Relaxed surfaces of TiSi2 (Fddd)

Miller indices refer to the conventional cell with roughly a = 4.8 Å, b = 8.3 Å, c = 8.6 Å. A slab's termination, or an adsorbate's site, needn't be the most stable one. Unless it was free, the lattice is the bulk crystal's, which may come from another functional.

A (131) slab (20 Si and 10 Ti atoms), relaxed in r2SCAN:
30
Lattice="4.8855 0 0 -1.3817 7.4836 0 0 0 24.4939" pbc="T T F"
Ti 0.088 1.123 7.44
Si 1.211 3.674 7.398
Si 2.356 6.08 7.437
Si -0.086 6.386 7.927
Si 2.516 1.587 7.996
Ti 3.678 3.931 7.995
Si 3.782 0.042 9.591
Si 0.092 2.626 9.717
Ti 1.212 5.099 9.698
Ti 1.334 0.46 10.204
Si 2.517 2.942 10.187
Si 3.658 5.47 10.267
Ti 3.777 1.609 11.95
Si 0.045 4.096 11.958
Si 1.218 6.614 11.983
Si 1.336 1.992 12.536
Ti 2.49 4.479 12.544
Si -1.218 6.957 12.51
Si 2.609 0.618 14.227
Si 3.75 3.146 14.307
Ti 0.047 5.628 14.29
Ti 0.17 0.989 14.796
Si 1.29 3.462 14.777
Si 2.485 6.046 14.903
Ti 2.59 2.157 16.499
Si 3.751 4.501 16.498
Si 0.086 7.185 16.567
Si 3.911 0.008 17.057
Si 0.171 2.414 17.096
Ti 1.294 4.965 17.054

A (011) slab (20 Si and 10 Ti atoms), relaxed in r2SCAN:
30
Lattice="4.7774 0 0 0 5.9237 0 0 0 28.4646" pbc="T T F"
Si 3.055 1.148 7.44
Si 4.111 4.11 7.44
Ti 0.612 0.35 8.31
Ti 1.776 3.312 8.31
Si 4.183 2.392 9.239
Si 2.983 5.354 9.239
Si 1.791 1.418 10.291
Si 0.598 4.38 10.291
Ti 4.177 0.471 11.268
Ti 2.989 3.433 11.268
Si 0.603 2.481 12.249
Si 1.786 5.443 12.249
Si 2.984 1.496 13.268
Si 4.182 4.458 13.268
Ti 0.593 0.573 14.232
Ti 1.796 3.535 14.232
Si 4.182 2.612 15.197
Si 2.984 5.574 15.197
Si 1.786 1.627 16.216
Si 0.603 4.589 16.216
Ti 4.177 0.675 17.197
Ti 2.989 3.637 17.197
Si 0.598 2.69 18.173
Si 1.791 5.652 18.173
Si 2.983 1.716 19.226
Si 4.183 4.678 19.226
Ti 0.612 0.796 20.154
Ti 1.776 3.758 20.154
Si 4.111 2.96 21.024
Si 3.055 5.922 21.024
